Relaxed surfaces of AgHg2InTe4 (I-42m)

Miller indices refer to the conventional cell with roughly a = 6.5 Å, c = 12.9 Å. A slab's termination, or an adsorbate's site, needn't be the most stable one. Unless it was free, the lattice is the bulk crystal's, which may come from another functional.

A (001) slab (2 Ag, 4 Hg, 2 In and 8 Te atoms), relaxed in r2SCAN+rVV10 with the first 8 atoms held:
16
Lattice="6.5006 0 0 0 6.5006 0 0 0 25.7244" pbc="T T F"
Hg 3.25 0 10.426
Hg 0 3.25 10.426
Te 1.641 1.641 12.073
Te 4.859 4.859 12.073
In 0 0 13.651
Ag 3.25 3.25 13.651
Te 4.859 1.641 15.23
Te 1.641 4.859 15.23
In 3.25 3.25 6.493
Ag 0 0 8.405
Te 4.674 1.827 8.75
Te 1.827 4.674 8.75
Hg 3.25 0 16.944
Hg 0 3.25 16.944
Te 0.988 0.988 18.562
Te 5.513 5.513 18.562

A (101) slab (6 Ag, 12 Hg, 6 In and 24 Te atoms), relaxed in r2SCAN+rVV10:
48
Lattice="6.5006 0 0 0 14.4478 0 0 0 31.8163" pbc="T T F"
Te 5.13 5.177 7.724
Te 1.832 12.083 7.784
Ag 6.494 13.827 8.455
Hg 3.26 4.124 9.227
Te 1.772 7.805 9.194
Te 4.535 0.914 9.304
Hg 0.41 10.225 9.31
In 3.246 12.98 10.021
In 6.428 5.872 10.061
Te 1.348 3.563 10.988
Te 4.801 10.809 10.967
Hg 6.337 0.931 11.412
Hg 3.113 8.515 11.533
Te 4.851 6.445 12.311
Te 1.681 13.548 12.323
Ag 3.225 4.269 12.9
Ag 6.461 11.501 13.077
Te 4.945 2.201 13.638
Te 1.588 9.368 13.76
Hg 3.256 0.16 14.49
Hg 0.031 7.114 14.483
Te 1.699 4.949 15.144
Te 4.814 12.265 15.155
In 0.006 2.839 15.903
In 3.256 10.059 15.914
Te 1.564 0.632 16.661
Te 4.949 7.948 16.673
Hg 3.282 5.783 17.333
Hg 0.005 12.738 17.327
Te 4.839 3.529 18.057
Te 1.695 10.696 18.178
Ag 3.211 1.396 18.739
Ag 6.475 8.628 18.917
Te 1.601 6.452 19.505
Te 4.931 13.797 19.494
Hg 6.364 4.382 20.283
Hg 3.087 11.967 20.404
Te 1.551 2.088 20.849
Te 4.599 9.334 20.829
In 3.177 7.025 21.755
In 6.496 14.365 21.796
Hg 3.66 2.672 22.506
Te 1.284 11.984 22.513
Te 5.023 5.092 22.622
Hg 0.01 8.774 22.589
Ag 3.244 13.518 23.362
Te 5.082 0.815 24.032
Te 1.879 7.721 24.092

A (110) slab (3 Ag, 6 Hg, 3 In and 12 Te atoms), relaxed in r2SCAN+rVV10 with the first 8 atoms held:
24
Lattice="7.9215 0 0 -2.5869 7.4872 0 0 0 25.9146" pbc="T T F"
In 0 0 11.797
Te 2.633 0.975 11.797
Ag 2.667 3.744 11.797
Te 5.273 4.681 11.797
Hg 3.961 0 14.095
Te 6.636 0.916 14.118
Hg -1.293 3.744 14.095
Te 1.382 4.66 14.072
Te 2.715 0.899 6.969
Te 5.372 4.627 6.969
In 3.031 3.484 7.83
Ag -2.185 7.201 7.826
Hg 3.868 0.083 9.385
Hg 6.519 3.805 9.385
Te 6.589 0.949 9.527
Te 1.304 4.715 9.584
Te 2.502 0.924 16.344
Te 5.278 4.821 16.344
In 2.681 3.734 16.403
Ag 7.689 0.166 16.61
Hg -1.024 3.342 18.037
Hg 1.841 7.364 18.037
Te 1.42 4.633 18.717
Te 6.724 0.853 19.098

A (102) slab (5 Ag, 10 Hg, 5 In and 20 Te atoms), relaxed in r2SCAN+rVV10:
40
Lattice="6.5006 0 0 0 18.317 0 0 0 23.6301" pbc="T T F"
Te 1.564 2.239 6.936
Te 1.714 16.005 6.878
Te 1.581 6.738 7.148
Te 1.762 11.341 7.054
Ag 0.533 13.701 7.707
Hg 0.328 18.161 7.81
Hg 0.348 9.168 7.936
In 0.34 4.414 7.994
Ag 2.946 2.199 9.327
Te 4.784 13.739 9.301
In 3.176 11.453 9.442
Hg 2.914 15.949 9.357
Hg 3.163 6.765 9.497
Te 4.67 18.293 9.538
Te 4.707 4.391 9.717
Te 4.742 9.099 9.691
Hg 6.406 13.732 11.56
Te 1.549 2.16 11.776
Ag 0.058 9.089 11.815
Te 1.552 11.414 11.761
In 6.297 18.247 11.815
Te 1.552 6.764 11.869
Te 1.549 16.018 11.854
Hg 6.406 4.446 12.07
Te 4.742 9.079 13.939
Te 4.707 13.787 13.913
Hg 3.163 11.413 14.133
Te 4.67 18.202 14.092
In 3.176 6.725 14.188
Hg 2.914 2.228 14.273
Te 4.784 4.439 14.329
Ag 2.946 15.979 14.303
In 0.34 13.764 15.636
Hg 0.348 9.009 15.694
Hg 0.328 0.017 15.82
Ag 0.533 4.476 15.923
Te 1.581 11.44 16.482
Te 1.762 6.837 16.576
Te 1.564 15.939 16.694
Te 1.714 2.173 16.752
